Relaxed structures from a DFT study of an O vacancy in a stack of amorphous HfO2 between Ru(0001) electrodes

They can include metastable forms and reference structures, such as a clean host or a free molecule. Learned potentials proposed many of the starting structures, and made any amorphous part.

A periodic cell (Hf43O85Ru75), relaxed in HSE06:
203
Lattice="9.7515 0 0 0.3751 9.7442 0 0.8912 0.2495 27.3937" pbc="T T T"
Ru 5.01 1.585 0.005
Ru 5.796 4.118 0.024
Ru 9.502 0.298 0.085
Ru 2.371 0.928 0.083
Ru 7.603 2.254 0.059
Ru 8.34 4.774 0.088
Ru 9.109 7.355 0.063
Ru 1.979 8.105 0.057
Ru 0.428 2.802 0.158
Ru 6.49 1.124 2.043
Ru 4.608 3.072 2.027
Ru 2.741 5.037 1.987
Ru 5.359 5.691 2.003
Ru 0.866 6.956 2.048
Ru 3.499 7.608 2.023
Ru 6.13 8.267 2.02
Ru 3.871 0.453 2.058
Ru 9.102 1.751 2.14
Ru 9.868 4.38 2.128
Ru 7.977 6.306 2.052
Ru 8.731 8.903 2.071
Ru 1.626 9.564 2.083
Ru 1.994 2.413 2.152
Ru 7.254 3.692 2.177
Ru 5.72 4.203 4.144
Ru 9.485 0.235 4.21
Ru 2.392 0.883 4.197
Ru 5.009 1.534 4.174
Ru 7.616 2.166 4.203
Ru 0.486 2.849 4.199
Ru 3.116 3.559 4.163
Ru 8.376 4.824 4.197
Ru 1.283 5.481 4.179
Ru 3.88 6.088 4.17
Ru 6.482 6.758 4.176
Ru 9.133 7.399 4.197
Ru 1.979 8.052 4.204
Ru 4.632 8.706 4.18
Ru 7.229 9.347 4.177
Ru 4.622 3.078 6.244
Ru 3.855 0.437 6.326
Ru 6.493 1.109 6.317
Ru 9.122 1.757 6.312
Ru 2.01 2.417 6.268
Ru 7.206 3.714 6.276
Ru 9.865 4.377 6.302
Ru 2.739 5.035 6.303
Ru 5.37 5.674 6.323
Ru 7.993 6.295 6.302
Ru 0.859 6.974 6.342
Ru 3.493 7.622 6.29
Ru 6.082 8.262 6.33
Ru 1.599 9.566 6.328
Ru 8.713 8.918 6.352
Ru 3.169 3.522 8.24
Ru 5.025 1.657 8.307
Ru 7.524 2.242 8.303
Ru 0.61 2.845 8.296
Ru 5.706 4.118 8.3
Ru 8.378 4.658 8.334
Ru 2 8.087 8.324
Ru 9.468 0.184 8.428
Ru 2.338 0.943 8.395
Ru 1.239 5.447 8.403
Ru 6.555 6.789 8.394
Ru 9.086 7.376 8.354
Ru 4.556 8.679 8.396
Ru 7.127 9.408 8.372
Ru 3.842 6.084 8.457
O 1.575 2.084 10.106
O 8.693 3.549 10.218
O 7.599 7.087 10.265
O 6.41 0.236 10.444
O 1.22 5.292 10.561
O 3.667 5.892 10.739
O 9.138 0.202 10.807
Hf 8.861 5.515 10.934
Hf 2.056 7.264 10.858
Hf 4.428 0.149 11.049
Hf 2.704 3.729 11.008
Hf 5.631 6.306 11.012
Hf 9.621 2.086 11.199
O 4.027 2.09 11.542
Hf 8.05 8.736 11.487
O 6.953 4.945 11.608
O 9.842 7.353 11.617
O 2.957 9.007 11.646
O 5.756 8.16 11.831
O 1.154 3.276 12.238
O 3.451 4.186 12.877
O 9.137 4.973 12.96
O 5.316 6.076 13.148
O 2.14 7.051 13.107
O 7.896 7.159 13.125
O 9.091 1.884 13.265
O 7.496 9.563 13.341
O 4.391 0.255 13.376
Hf 4.304 2.398 13.64
O 6.121 3.17 13.692
Hf 7.134 4.855 13.692
Hf 2.774 9.291 13.692
O 2.172 1.596 13.834
Hf 9.936 6.712 13.751
Hf 6.094 7.988 13.931
Hf 3.504 5.797 14.129
Hf 0.783 3.059 14.275
O 10.338 8.846 14.312
O 4.107 7.864 14.632
Hf 8.329 0.671 14.677
O 1.428 5.145 14.672
O 8.53 3.958 15.217
O 6.753 6.315 15.179
O 4.182 4.43 15.355
O 4.261 1.728 15.656
O 9.517 6.728 15.848
O 2.583 9.554 15.81
O 9.824 1.504 15.892
O 6.266 8.742 15.952
O 7.195 1.635 16.058
O 1.836 3.212 16.223
Hf 0.966 8.528 16.441
O 8.674 8.997 16.365
Hf 4.504 9.6 16.429
O 2.289 7.009 16.665
Hf 7.482 7.13 16.843
Hf 3.887 3.289 16.927
Hf 1.1 5.23 16.859
Hf 7.854 3.412 16.988
Hf 7.231 0.394 17.716
Hf 0.911 1.923 17.682
O 5.779 3.589 17.71
O 7.644 5.318 17.705
O 9.732 3.711 17.781
O 5.39 6.642 17.797
O 5.323 0.822 17.937
O 2.934 4.895 17.864
O 2.883 1.849 18.235
O 3.787 8.908 18.176
O 10.694 9.607 18.19
O 10.126 6.358 18.419
Hf 3.474 6.845 18.385
O 8.289 1.84 18.583
O 7.522 8.379 18.65
Hf 6.05 5.13 19.041
Hf 4.135 0.736 19.551
O 4.344 5.87 20.114
O 2.403 7.479 20.051
O 7.393 6.215 20.233
Hf 1.201 9.087 20.234
Hf 9.716 5.798 20.301
O 10.348 1.453 20.449
O 5.365 8.726 20.356
O 8.693 4.07 20.478
O 1.61 4.783 20.456
O 6.062 3.818 20.569
O 9.336 8.027 20.705
O 6.622 1.054 20.835
Hf 7.23 8.17 20.826
O 3.162 9.694 20.825
Hf 8.435 2.159 20.851
O 3.814 2.39 20.857
Hf 3.218 4.446 21.447
Hf 3.993 7.68 21.497
Hf 7.105 5.012 21.992
O 5.926 6.89 22.143
Hf 2.104 1.37 22.241
Hf 5.528 2.291 22.222
O 1.375 9.262 22.317
O 8.968 5.817 22.431
O 7.482 3.062 22.52
O 2.996 6.161 22.528
O 8.94 1.224 22.744
O 2.101 3.348 22.758
O 4.985 4.175 22.807
O 7.596 8.618 22.837
O 4.064 1.129 23.036
O 4.1 8.311 23.405
Hf 9.447 9.043 23.52
O 7.047 5.35 24.058
O 10.443 7.376 24.129
Hf 6.259 7.47 24.186
O 1.822 1.268 24.259
O 6.114 2.307 24.386
O 9.474 3.671 24.392
Hf 2.729 6.882 24.444
Hf 8.131 2.17 24.453
Hf 9.215 5.77 24.52
Hf 3.62 0.243 24.864
Hf 1.712 3.23 24.917
Hf 5.469 4.252 24.956
O 4.695 6.249 25.049
O 1.641 5.311 25.124
O 8.578 0.317 25.16
O 7.999 7.328 25.223
O 3.668 3.539 25.27
O 5.736 9.052 25.307
O 2.7 8.588 25.462
Ru 2.043 5.634 27.337
Ru 4.752 6.324 27.306
Ru 7.476 7.002 27.325
Ru 3.926 3.699 27.382
Ru 5.543 8.971 27.382
Ru 8.211 9.661 27.361

A periodic cell (Hf43O85Ru75), relaxed in HSE06:
203
Lattice="9.7515 0 0 0.3751 9.7442 0 0.8912 0.2495 27.3937" pbc="T T T"
Ru 5.017 1.592 0.001
Ru 5.802 4.124 0.02
Ru 9.51 0.305 0.083
Ru 2.379 0.934 0.08
Ru 7.61 2.26 0.056
Ru 8.348 4.78 0.085
Ru 9.117 7.362 0.061
Ru 1.986 8.112 0.056
Ru 0.435 2.809 0.156
Ru 6.497 1.131 2.04
Ru 4.616 3.079 2.024
Ru 2.749 5.044 1.984
Ru 5.366 5.698 1.999
Ru 7.984 6.312 2.049
Ru 0.874 6.963 2.045
Ru 3.506 7.614 2.02
Ru 6.137 8.273 2.016
Ru 3.878 0.46 2.055
Ru 9.109 1.758 2.138
Ru 2.002 2.42 2.149
Ru 9.875 4.387 2.126
Ru 8.738 8.91 2.068
Ru 1.634 9.571 2.081
Ru 7.262 3.699 2.174
Ru 5.728 4.21 4.141
Ru 9.493 0.242 4.207
Ru 2.4 0.89 4.195
Ru 5.016 1.54 4.171
Ru 7.623 2.173 4.2
Ru 0.494 2.856 4.196
Ru 3.124 3.566 4.161
Ru 8.384 4.831 4.194
Ru 1.29 5.487 4.176
Ru 3.887 6.095 4.167
Ru 6.49 6.765 4.173
Ru 9.14 7.407 4.194
Ru 1.987 8.059 4.201
Ru 4.639 8.713 4.177
Ru 7.236 9.354 4.174
Ru 4.63 3.085 6.241
Ru 3.863 0.443 6.324
Ru 6.501 1.116 6.315
Ru 9.129 1.765 6.31
Ru 2.018 2.425 6.265
Ru 7.214 3.721 6.273
Ru 9.872 4.384 6.299
Ru 2.746 5.042 6.3
Ru 5.377 5.681 6.32
Ru 8 6.303 6.299
Ru 0.866 6.982 6.339
Ru 3.501 7.63 6.288
Ru 6.09 8.269 6.328
Ru 8.72 8.925 6.349
Ru 1.606 9.575 6.325
Ru 3.177 3.529 8.236
Ru 5.033 1.665 8.304
Ru 7.532 2.25 8.3
Ru 0.618 2.853 8.293
Ru 5.714 4.126 8.297
Ru 8.387 4.665 8.332
Ru 2.007 8.096 8.322
Ru 9.475 0.191 8.425
Ru 2.346 0.95 8.394
Ru 1.246 5.455 8.4
Ru 6.562 6.796 8.392
Ru 9.095 7.383 8.351
Ru 4.564 8.685 8.393
Ru 7.133 9.415 8.37
Ru 3.85 6.092 8.454
O 1.579 2.088 10.103
O 8.699 3.557 10.216
O 7.603 7.095 10.267
O 6.411 0.245 10.444
O 1.225 5.301 10.558
O 3.674 5.905 10.73
O 9.141 0.208 10.804
Hf 8.867 5.522 10.931
Hf 2.063 7.273 10.855
Hf 2.707 3.736 11.003
Hf 5.637 6.315 11.011
Hf 4.434 0.166 11.064
Hf 9.625 2.091 11.195
O 4.031 2.109 11.547
Hf 8.053 8.744 11.484
O 6.958 4.954 11.607
O 9.848 7.36 11.618
O 2.959 9.018 11.645
O 5.762 8.168 11.834
O 1.159 3.279 12.235
O 3.454 4.21 12.863
O 9.146 4.976 12.958
O 2.152 7.055 13.106
O 7.903 7.159 13.129
O 5.319 6.085 13.15
O 9.094 1.889 13.261
O 7.502 9.564 13.34
O 4.393 0.272 13.366
Hf 4.306 2.427 13.65
O 6.132 3.175 13.684
Hf 7.144 4.862 13.69
Hf 9.945 6.719 13.747
Hf 2.781 9.306 13.691
O 2.174 1.607 13.836
Hf 6.104 7.99 13.933
Hf 3.509 5.803 14.131
Hf 0.781 3.067 14.272
O 10.343 8.85 14.309
O 4.117 7.879 14.638
Hf 8.333 0.677 14.675
O 1.434 5.151 14.67
O 8.537 3.961 15.215
O 6.752 6.314 15.181
O 4.176 4.384 15.319
O 4.265 1.716 15.656
O 9.518 6.731 15.844
O 2.584 9.56 15.809
O 9.825 1.508 15.89
O 6.278 8.744 15.951
O 7.196 1.639 16.054
O 1.834 3.214 16.223
Hf 0.971 8.531 16.438
O 8.682 9.002 16.363
Hf 4.508 9.588 16.425
O 2.294 7.011 16.657
Hf 7.494 7.132 16.841
Hf 3.887 3.279 16.924
Hf 1.104 5.231 16.854
Hf 7.856 3.414 16.986
Hf 7.231 0.396 17.711
Hf 0.908 1.927 17.683
O 5.779 3.594 17.701
O 7.646 5.321 17.703
O 9.733 3.717 17.78
O 2.944 4.898 17.849
O 5.388 6.645 17.792
O 5.323 0.822 17.935
O 2.881 1.855 18.236
O 3.785 8.909 18.174
O 10.697 9.61 18.188
O 10.133 6.363 18.412
Hf 3.473 6.847 18.383
O 8.292 1.844 18.576
O 7.525 8.379 18.644
Hf 6.05 5.134 19.036
Hf 4.134 0.738 19.548
O 4.345 5.871 20.11
O 2.404 7.482 20.051
O 7.394 6.218 20.228
Hf 1.202 9.09 20.232
Hf 9.719 5.801 20.294
O 10.349 1.455 20.446
O 1.614 4.788 20.449
O 5.368 8.73 20.352
O 8.696 4.073 20.477
O 6.066 3.82 20.563
O 9.338 8.026 20.697
O 6.628 1.055 20.833
Hf 7.232 8.173 20.822
O 3.164 9.696 20.824
Hf 8.438 2.161 20.851
O 3.818 2.392 20.853
Hf 3.22 4.447 21.445
Hf 3.996 7.683 21.494
Hf 7.108 5.015 21.987
O 5.929 6.893 22.139
Hf 2.105 1.372 22.239
Hf 5.531 2.294 22.218
O 1.374 9.265 22.314
O 8.972 5.821 22.426
O 7.484 3.065 22.517
O 2.999 6.164 22.525
O 8.945 1.23 22.746
O 2.101 3.35 22.754
O 4.988 4.177 22.802
O 7.6 8.622 22.831
O 4.067 1.133 23.033
O 4.104 8.315 23.401
Hf 9.449 9.047 23.521
O 7.05 5.355 24.053
O 10.447 7.38 24.125
Hf 6.263 7.474 24.181
O 1.826 1.272 24.258
O 6.116 2.311 24.384
O 9.478 3.677 24.39
Hf 2.733 6.887 24.441
Hf 8.132 2.176 24.454
Hf 9.218 5.774 24.513
Hf 3.626 0.248 24.862
Hf 1.715 3.234 24.914
Hf 5.473 4.256 24.952
O 4.699 6.254 25.046
O 1.645 5.316 25.121
O 8.576 0.321 25.16
O 8.004 7.333 25.215
O 3.671 3.545 25.267
O 5.741 9.056 25.303
O 2.707 8.593 25.46
Ru 2.05 5.641 27.335
Ru 4.759 6.33 27.303
Ru 7.484 7.008 27.321
Ru 3.933 3.705 27.379
Ru 5.55 8.977 27.379
Ru 8.219 9.668 27.357
